Relaxed point defects in Sr2GeN2 (P42/mbc)

Each is one defect in a periodic cell, named by the atoms that it adds and removes. Nearby atoms may have rearranged, and its site needn't be the most stable one. Unless it was free, the lattice is the bulk crystal's, which may come from another functional.

Sr in place of one N atom (Ge16N31Sr33, charge +1), relaxed in r2SCAN:
80
Lattice="0 0 10.7731 11.7679 0 0 0 11.7679 0" pbc="T T T"
N 9.924 5.799 0.001
Sr 9.706 7.933 1.31
N 4.382 4.755 2.626
N 7.609 7.137 2.645
N 0.079 7.743 2.586
Sr 7.702 0.29 2.652
N 10.284 1.019 2.659
Sr 1.054 1.495 2.701
N 5.781 1.968 2.658
Ge 10.052 2.847 2.676
Ge 4.14 2.9 2.656
N 11.723 3.806 2.68
Sr 6.906 4.304 2.671
Sr 4.922 7.431 2.659
Ge 1.832 8.65 2.662
N 5.931 9.866 2.725
N 1.625 10.54 2.668
Sr 4.109 11.544 2.69
Sr 1.881 5.576 2.794
Ge 7.565 9.017 2.825
Sr 10.937 10.328 2.78
Sr 10.156 5.711 2.935
Sr 6.153 1.768 5.347
Sr 4.406 4.928 5.345
N 1.984 5.949 5.332
N 4.793 7.418 5.327
Ge 2.905 7.661 5.307
N 3.965 0.152 5.378
Sr 10.249 0.917 5.415
N 1.163 1.51 5.391
Ge 3.013 1.776 5.404
Sr 0.335 3.994 5.436
N 7.083 4.29 5.38
N 9.899 5.664 5.44
Sr 7.498 6.82 5.371
Sr 11.576 7.643 5.356
Sr 5.594 9.97 5.391
Ge 8.739 9.995 5.357
N 10.605 10.139 5.371
Sr 1.652 10.745 5.376
N 7.845 11.649 5.353
Ge 8.936 4.03 5.475
Sr 1.869 5.606 7.892
Sr 7.684 0.3 8.017
N 5.75 1.956 8.045
Ge 4.111 2.887 8.032
Sr 6.872 4.299 8.034
N 7.507 7.068 8.031
Sr 4.91 7.454 8.006
N 0.216 7.763 7.999
Ge 1.912 8.72 7.964
Ge 7.655 8.929 8.045
N 6.014 9.844 8.049
Sr 10.87 10.114 8.04
N 10.226 1.132 8.084
Sr 0.987 1.466 8.077
Ge 10.044 2.994 8.104
N 11.7 3.915 8.116
N 4.347 4.742 8.052
Sr 10.034 6.138 8.075
N 1.589 10.592 8.058
Sr 4.123 11.519 8.068
Sr 0.259 7.633 10.507
Sr 7.317 6.798 10.624
Ge 8.627 10.067 10.563
Sr 10.267 0.862 10.729
Ge 2.993 1.812 10.747
Sr 6.14 1.784 10.725
Ge 8.971 4.123 10.735
N 7.105 4.304 10.738
Sr 4.486 4.888 10.726
N 4.93 7.39 10.734
Ge 3.079 7.678 10.71
N 7.818 11.724 10.676
N 3.956 0.192 10.755
N 1.14 1.519 10.765
Sr 0.273 3.943 10.756
Sr 5.572 9.962 10.756
N 10.519 10.007 10.757
Sr 1.681 10.762 10.757

Sr in place of one N atom (Ge16N31Sr33, charge +3), relaxed in r2SCAN:
80
Lattice="0 0 10.7731 11.7679 0 0 0 11.7679 0" pbc="T T T"
N 3.955 0.154 0.027
Sr 10.112 0.991 0.044
Ge 8.698 10.071 0.006
N 10.557 10.379 0.025
Sr 1.592 10.776 0.042
N 7.758 11.669 0.009
N 1.161 1.452 0.091
Ge 3.009 1.769 0.075
Sr 0.264 3.64 0.297
Sr 10.974 8.106 0.428
Ge 4.104 2.878 2.632
Sr 6.889 4.29 2.622
N 4.341 4.737 2.581
N 7.499 7.028 2.632
Sr 4.963 7.461 2.626
Sr 7.648 0.254 2.721
N 5.74 1.947 2.673
Sr 9.997 6.072 2.749
N 0.117 7.836 2.731
Ge 1.767 8.754 2.726
Ge 7.705 8.887 2.668
N 6.062 9.819 2.678
Sr 4.125 11.503 2.715
N 10.203 1.133 2.767
Sr 0.992 1.45 2.839
Ge 9.997 2.975 2.803
N 11.665 3.887 2.775
Sr 1.832 5.599 2.76
N 1.586 10.6 2.764
Sr 10.805 10.352 2.861
Sr 4.518 4.904 5.212
N 2.011 5.967 5.236
Ge 8.903 4.108 5.337
N 7.058 4.307 5.321
N 9.827 5.758 5.347
Sr 7.42 6.866 5.3
N 4.761 7.446 5.324
Ge 2.917 7.636 5.288
N 3.946 0.169 5.414
Ge 3.01 1.808 5.443
Sr 6.152 1.758 5.367
Sr 0.205 4.068 5.351
Sr 11.533 7.694 5.379
Sr 5.632 9.997 5.38
Ge 8.769 9.984 5.44
N 7.837 11.621 5.414
Sr 10.194 0.969 5.494
N 1.153 1.578 5.488
N 10.628 10.209 5.461
Sr 1.604 10.797 5.474
Sr 2.168 5.229 7.541
Sr 9.767 6.263 7.874
Ge 4.18 2.854 8.034
Sr 6.915 4.284 8.022
N 4.468 4.715 8.028
N 7.412 7.058 8.027
Sr 4.921 7.462 8.045
Ge 7.643 8.915 8.036
Sr 7.67 0.261 8.083
N 10.222 1.256 8.148
N 5.79 1.921 8.066
N 0.03 7.84 8.06
N 6.009 9.836 8.07
Sr 10.826 10.241 8.121
N 1.614 10.531 8.134
Sr 4.117 11.504 8.099
Sr 0.987 1.53 8.153
Ge 10.082 3.11 8.184
N 11.765 4.025 8.243
Ge 1.742 8.672 8.171
Sr 0.398 6.092 9.61
Ge 8.978 4.167 10.693
N 7.122 4.343 10.717
Sr 4.527 4.889 10.705
N 9.923 5.823 10.718
Sr 7.451 6.87 10.725
N 4.729 7.45 10.741
Sr 6.133 1.773 10.763
Ge 2.876 7.555 10.761
Sr 5.586 9.989 10.765

Sr in place of one N atom (Ge16N31Sr33, charge +2, atomic moments summing to 0.5 μB), relaxed in r2SCAN:
80
Lattice="0 0 10.7731 11.7679 0 0 0 11.7679 0" pbc="T T T"
Sr 9.703 7.929 1.329
Sr 7.696 0.291 2.649
N 4.384 4.759 2.632
N 0.093 7.746 2.6
Ge 1.806 8.664 2.648
N 10.28 1.023 2.654
Sr 1.054 1.501 2.693
N 5.778 1.97 2.658
Ge 10.056 2.848 2.671
Ge 4.14 2.901 2.658
N 11.722 3.806 2.687
Sr 6.905 4.297 2.669
N 7.613 7.137 2.652
Sr 4.952 7.426 2.664
N 5.931 9.865 2.729
N 1.624 10.536 2.67
Sr 4.113 11.547 2.689
Sr 1.89 5.56 2.789
Ge 7.567 9.022 2.831
Sr 10.922 10.341 2.776
Sr 10.162 5.707 2.947
Sr 6.152 1.764 5.35
N 1.993 5.953 5.327
N 4.785 7.42 5.33
Ge 2.917 7.636 5.304
N 3.963 0.155 5.374
Sr 10.246 0.92 5.417
N 1.163 1.513 5.384
Ge 3.014 1.78 5.399
Sr 0.338 3.991 5.44
N 7.084 4.287 5.37
Sr 4.42 4.914 5.352
N 9.892 5.66 5.445
Sr 7.506 6.82 5.375
Sr 11.56 7.648 5.36
Sr 5.597 9.976 5.393
Ge 8.74 9.995 5.355
N 10.607 10.141 5.367
Sr 1.649 10.762 5.373
N 7.845 11.647 5.352
Ge 8.93 4.029 5.475
Sr 1.873 5.596 7.885
Sr 7.679 0.299 8.016
N 5.746 1.96 8.046
Ge 4.109 2.892 8.034
Sr 6.868 4.295 8.03
N 7.505 7.064 8.035
Sr 4.927 7.453 8.004
N 0.235 7.77 7.991
Ge 1.897 8.739 7.963
Ge 7.656 8.927 8.046
Sr 10.861 10.139 8.028
N 10.226 1.132 8.082
Sr 0.991 1.477 8.068
Ge 10.051 2.992 8.106
N 11.701 3.915 8.12
N 4.347 4.748 8.065
Sr 10.031 6.138 8.068
N 6.015 9.839 8.055
N 1.596 10.593 8.06
Sr 4.13 11.527 8.062
Sr 0.223 7.644 10.488
Sr 7.315 6.796 10.626
Ge 8.63 10.059 10.562
Sr 10.266 0.857 10.731
Ge 2.995 1.81 10.747
Sr 6.142 1.776 10.726
Ge 8.973 4.132 10.735
N 7.112 4.3 10.73
Sr 4.498 4.866 10.733
N 4.904 7.393 10.745
Ge 3.063 7.622 10.73
N 10.524 9.993 10.748
N 7.821 11.715 10.672
N 3.954 0.187 10.751
N 1.141 1.522 10.759
Sr 0.283 3.95 10.76
N 9.913 5.809 10.769
Sr 5.577 9.968 10.759
Sr 1.675 10.78 10.757

Ge in place of one N atom (Ge17N31Sr32, charge +1), relaxed in r2SCAN:
80
Lattice="0 0 10.7731 11.7679 0 0 0 11.7679 0" pbc="T T T"
Ge 8.815 4.094 0.004
N 6.979 4.316 0
Sr 4.535 4.951 0.017
Sr 7.47 6.881 0.007
N 5.021 7.549 0.024
Sr 5.676 10.042 0.003
Ge 3.205 7.924 0.094
Sr 7.654 0.26 2.701
N 10.183 1.114 2.682
Sr 0.947 1.543 2.685
N 5.733 1.943 2.689
Ge 4.103 2.889 2.698
Ge 9.954 2.964 2.722
N 11.587 3.901 2.728
Sr 6.848 4.32 2.723
N 4.335 4.741 2.716
Sr 10.005 6.113 2.688
N 7.497 7.034 2.726
Sr 4.966 7.446 2.721
N 0.135 7.859 2.672
Ge 1.772 8.784 2.735
Ge 7.686 8.894 2.729
N 6.047 9.834 2.722
Sr 10.803 10.241 2.703
N 1.566 10.634 2.723
Sr 4.1 11.498 2.682
Sr 1.779 5.558 2.855
N 1.949 6.026 5.348
N 3.928 0.153 5.388
Sr 10.188 0.926 5.368
N 1.138 1.574 5.369
Ge 2.993 1.789 5.373
Sr 6.132 1.771 5.387
Sr 0.209 4.054 5.36
Ge 8.869 4.089 5.389
N 7.018 4.304 5.391
Sr 4.382 4.931 5.387
N 9.821 5.717 5.381
Sr 7.454 6.841 5.391
N 4.737 7.465 5.393
Ge 2.884 7.666 5.365
Sr 11.457 7.682 5.366
Sr 5.614 9.99 5.388
Ge 8.745 9.979 5.37
N 10.606 10.186 5.375
Sr 1.548 10.835 5.375
N 7.818 11.625 5.381
Sr 1.762 5.541 7.845
N 10.177 1.11 8.044
Ge 9.947 2.96 8.004
N 11.577 3.896 8.01
N 4.307 4.732 8.05
N 0.097 7.848 8.029
Ge 1.743 8.751 7.995
Sr 7.651 0.255 8.063
Sr 0.938 1.546 8.059
N 5.733 1.94 8.079
Ge 4.099 2.878 8.089
Sr 6.836 4.325 8.07
Sr 9.993 6.105 8.076
N 7.464 7.025 8.057
Sr 4.915 7.445 8.094
Ge 7.662 8.882 8.062
N 6.027 9.828 8.063
Sr 10.791 10.234 8.053
N 1.564 10.603 8.058
Sr 4.095 11.496 8.086
N 1.13 1.539 10.746
Ge 2.974 1.803 10.746
Ge 1.859 6.102 10.702
N 3.933 0.185 10.772
Sr 10.163 0.949 10.757
Sr 6.135 1.778 10.769
Sr 0.031 3.903 10.763
N 9.764 5.71 10.77
Sr 11.207 7.791 10.759
Ge 8.765 10.01 10.766
N 10.621 10.266 10.764
Sr 1.547 10.81 10.762
N 7.817 11.64 10.766

Ge in place of one N atom (Ge17N31Sr32, charge -1), loosely relaxed in r2SCAN:
80
Lattice="0 0 10.7731 11.7679 0 0 0 11.7679 0" pbc="T T T"
Sr 10.073 0.939 0.002
Ge 3.404 1.72 0.032
Sr 6.305 1.773 -0.001
Ge 8.824 4.139 0
Sr 0.06 4.43 0.001
Sr 4.236 4.858 0
Sr 11.466 7.739 -0.001
Sr 5.717 9.919 0.004
N 10.635 10.177 0.003
Sr 1.76 10.7 0.007
N 4.172 11.762 0.014
Sr 7.659 0.206 2.714
N 10.158 1.176 2.732
N 5.827 1.924 2.73
Ge 4.144 2.813 2.684
Ge 9.939 3.037 2.71
Sr 6.808 4.321 2.694
N 4.289 4.692 2.695
Sr 1.769 5.599 2.689
Sr 9.933 6.193 2.718
N 7.422 7 2.709
Sr 4.913 7.425 2.691
N 0.119 7.834 2.694
Ge 1.786 8.731 2.724
Ge 7.677 8.851 2.709
N 6.044 9.793 2.726
Sr 10.865 10.26 2.673
N 1.617 10.591 2.736
Sr 4.127 11.502 2.689
N 11.554 4.007 2.759
Sr 0.928 1.626 2.869
N 3.981 0.112 5.388
Sr 10.154 0.952 5.387
N 1.219 1.629 5.379
Ge 3.1 1.796 5.379
Sr 6.184 1.778 5.386
Ge 8.849 4.125 5.389
Sr 0.198 4.17 5.384
N 6.992 4.325 5.384
Sr 4.295 4.907 5.386
N 9.771 5.781 5.386
N 1.921 6.015 5.386
Sr 7.388 6.835 5.386
N 4.71 7.446 5.381
Ge 2.852 7.658 5.382
Sr 11.486 7.697 5.389
Sr 5.627 9.973 5.391
Ge 8.794 9.955 5.387
N 10.649 10.216 5.387
Sr 1.614 10.829 5.386
N 7.838 11.587 5.385
Sr 0.927 1.626 7.889
N 10.153 1.179 8.032
N 5.814 1.929 8.048
N 11.554 4.011 8.007
Ge 1.784 8.733 8.043
N 6.04 9.797 8.049
N 1.618 10.594 8.035
Sr 7.654 0.209 8.056
Ge 4.133 2.823 8.072
Ge 9.941 3.039 8.072
Sr 6.806 4.319 8.077
N 4.289 4.699 8.08
Sr 1.768 5.6 8.084
Sr 9.932 6.193 8.054
N 7.421 7.003 8.065
Sr 4.911 7.428 8.075
N 0.116 7.837 8.078
Ge 7.675 8.855 8.065
Sr 10.867 10.265 8.104
Sr 4.12 11.514 8.097
Ge 1.129 1.769 10.757
N 6.976 4.323 10.768
N 9.712 5.827 10.771
N 1.917 6.073 10.77
Sr 7.359 6.828 10.771
N 4.735 7.411 10.769
Ge 2.888 7.673 10.767
Ge 8.794 9.907 10.77
N 7.839 11.533 10.768

Ge in place of one Sr atom (Ge17N32Sr31, charge +2), loosely relaxed in r2SCAN:
80
Lattice="0 0 10.7731 11.7679 0 0 0 11.7679 0" pbc="T T T"
Sr 10.241 0.853 0.003
Ge 2.976 1.794 0.008
N 9.854 5.737 0
Sr 11.579 7.801 0.039
Ge 8.582 10 0.02
N 5.703 1.909 2.65
Ge 7.617 8.886 2.633
Sr 7.642 0.248 2.684
N 10.193 1.134 2.662
Sr 0.961 1.455 2.71
Ge 4.086 2.86 2.667
Ge 10.025 2.989 2.666
N 11.667 3.906 2.65
Sr 6.835 4.312 2.671
N 4.297 4.71 2.668
Sr 1.787 5.644 2.674
Sr 10.005 6.155 2.679
N 7.46 7.028 2.66
Sr 4.926 7.419 2.661
N 0.167 7.845 2.699
N 5.976 9.806 2.684
Sr 10.851 10.219 2.659
Sr 4.011 11.446 2.693
Ge 1.783 8.817 2.78
N 1.557 10.631 3.013
Sr 4.331 4.93 5.347
Ge 2.9 7.657 5.349
N 3.936 0.142 5.409
Sr 10.213 0.958 5.391
N 1.145 1.574 5.409
Ge 2.998 1.772 5.403
Sr 6.142 1.779 5.358
Sr 0.274 4.098 5.362
Ge 8.902 4.119 5.365
N 7.048 4.307 5.355
N 9.845 5.749 5.389
N 1.955 6.031 5.388
Sr 7.466 6.845 5.352
N 4.751 7.452 5.359
Sr 11.524 7.697 5.394
Sr 5.622 9.979 5.364
Ge 8.779 10.009 5.421
N 7.83 11.633 5.386
N 10.626 10.207 5.452
Sr 1.552 10.808 5.498
Ge 4.107 2.903 8.023
Sr 6.851 4.333 8.045
Sr 4.955 7.428 8.026
Sr 4.153 11.536 8.031
Sr 7.671 0.275 8.077
N 10.198 1.161 8.094
Sr 0.954 1.596 8.07
N 5.733 1.953 8.075
Ge 10.002 3.015 8.114
N 11.641 3.948 8.111
N 4.32 4.752 8.051
Sr 1.794 5.632 8.055
Sr 10.025 6.183 8.102
N 7.485 7.04 8.062
N 0.212 7.912 8.099
Ge 7.647 8.898 8.076
N 6.009 9.817 8.063
Sr 10.825 10.228 8.192
Ge 1.85 8.787 8.276
N 1.638 10.719 8.456
Ge 1.834 11.065 10.438
N 3.75 0.072 10.667
N 1.176 1.272 10.685
Sr 6.14 1.813 10.75
Sr 4.336 4.922 10.743
Sr 7.464 6.83 10.746
N 4.748 7.445 10.744
Ge 2.907 7.651 10.681
Sr 0.247 4.124 10.769
Ge 8.903 4.107 10.751
N 7.048 4.297 10.754
N 1.959 6.032 10.757
Sr 5.515 9.955 10.751
N 10.402 10.093 10.76
N 7.714 11.657 10.77

Ge in place of one Sr atom (Ge17N32Sr31, charge +1, atomic moments summing to 0.6 μB), loosely relaxed in r2SCAN:
80
Lattice="0 0 10.7731 11.7679 0 0 0 11.7679 0" pbc="T T T"
Sr 11.586 7.805 0.038
Ge 8.571 9.988 0.004
Ge 7.63 8.892 2.643
Sr 10.851 10.217 2.648
Sr 7.64 0.244 2.676
N 10.192 1.131 2.658
Sr 0.956 1.46 2.694
N 5.706 1.909 2.656
Ge 4.083 2.857 2.682
Ge 10.016 2.99 2.659
N 11.666 3.905 2.651
Sr 6.838 4.311 2.678
N 4.3 4.71 2.676
Sr 1.787 5.642 2.673
Sr 10.006 6.156 2.676
N 7.463 7.028 2.668
Sr 4.934 7.425 2.665
N 0.168 7.845 2.703
N 5.977 9.808 2.683
Sr 4.014 11.447 2.691
Ge 1.793 8.814 2.764
N 1.562 10.63 3.009
Ge 2.899 7.668 5.346
N 3.939 0.143 5.408
Sr 10.204 0.953 5.385
N 1.144 1.573 5.4
Ge 2.998 1.773 5.391
Sr 6.145 1.779 5.363
Sr 0.273 4.101 5.36
Ge 8.909 4.111 5.377
N 7.05 4.306 5.361
Sr 4.331 4.935 5.36
N 9.847 5.751 5.385
N 1.957 6.033 5.39
Sr 7.47 6.842 5.365
N 4.754 7.451 5.36
Sr 11.526 7.697 5.394
Sr 5.625 9.978 5.366
Ge 8.774 9.998 5.412
N 10.626 10.205 5.448
N 7.827 11.631 5.383
Sr 1.549 10.806 5.493
Ge 4.103 2.899 8.034
Sr 4.956 7.433 8.031
Sr 4.146 11.531 8.034
Sr 7.667 0.271 8.071
N 10.195 1.158 8.091
Sr 0.945 1.597 8.06
N 5.733 1.951 8.076
Ge 9.993 3.018 8.106
N 11.641 3.95 8.103
Sr 6.852 4.332 8.054
N 4.318 4.749 8.058
Sr 1.792 5.637 8.058
Sr 10.025 6.184 8.101
N 7.484 7.038 8.071
N 0.209 7.91 8.107
Ge 7.653 8.901 8.093
N 6.005 9.817 8.062
Sr 10.829 10.229 8.187
Ge 1.857 8.79 8.256
N 1.638 10.719 8.443
Ge 1.815 11.069 10.443
N 3.749 0.078 10.665
N 1.171 1.306 10.674
N 4.758 7.438 10.747
Ge 2.911 7.656 10.696
Sr 10.228 0.85 10.772
Ge 2.978 1.805 10.764
Sr 6.134 1.81 10.755
Sr 0.249 4.121 10.766
Ge 8.913 4.099 10.762
N 7.054 4.289 10.758
Sr 4.337 4.925 10.757
N 9.859 5.74 10.771
N 1.965 6.026 10.762
Sr 7.466 6.824 10.758
Sr 5.514 9.954 10.754
N 10.395 10.092 10.76
N 7.709 11.659 10.763
